Relaxed surfaces of C3Si3NAlF (P-3m1)

Miller indices refer to the conventional cell with roughly a = 3.1 Å, c = 23.3 Å. A slab's termination, or an adsorbate's site, needn't be the most stable one. Unless it was free, the lattice is the bulk crystal's, which may come from another functional.

A (0001) slab (2 Al, 6 C, 2 F, 2 N and 6 Si atoms), relaxed in r2SCAN+rVV10:
18
Lattice="3.0793 0 0 -1.5396 2.6667 0 0 0 35.0829" pbc="T T F"
F 1.54 0.889 6.962
Al 1.54 0.889 8.579
N 0 0 9.306
Si 0 0 11.064
C 0 1.778 11.688
Si 0 1.778 13.575
C 1.54 0.889 14.201
Si 1.54 0.889 16.084
C 0 0 16.729
C 0 0 18.354
Si 0 1.778 18.999
C 0 1.778 20.882
Si 1.54 0.889 21.508
C 1.54 0.889 23.395
Si 0 0 24.019
N 0 0 25.777
Al 0 1.778 26.504
F 0 1.778 28.121

A (0001) slab (4 Al, 12 C, 4 F, 4 N and 12 Si atoms), relaxed in r2SCAN+rVV10 with the first 20 atoms held:
36
Lattice="3.0793 0 0 -1.5396 2.6667 0 0 0 58.5343" pbc="T T F"
C 0 0 16.729
C 0 0 18.354
Si 0 1.778 19
C 0 1.778 20.883
Si 1.54 0.889 21.51
C 1.54 0.889 23.396
Si 0 0 24.021
N 0 0 25.779
Al 0 1.778 26.506
F 0 1.778 28.123
F 1.54 0.889 30.411
Al 1.54 0.889 32.028
N 0 0 32.756
Si 0 0 34.513
C 0 1.778 35.138
Si 0 1.778 37.025
C 1.54 0.889 37.652
Si 1.54 0.889 39.535
C 0 0 40.18
C 0 0 41.806
F 1.54 0.889 6.962
Al 1.54 0.889 8.579
N 0 0 9.306
Si 0 0 11.064
C 0 1.778 11.688
Si 0 1.778 13.575
C 1.54 0.889 14.201
Si 1.54 0.889 16.084
Si 0 1.778 42.45
C 0 1.778 44.333
Si 1.54 0.889 44.96
C 1.54 0.889 46.846
Si 0 0 47.471
N 0 0 49.228
Al 0 1.778 49.955
F 0 1.778 51.572
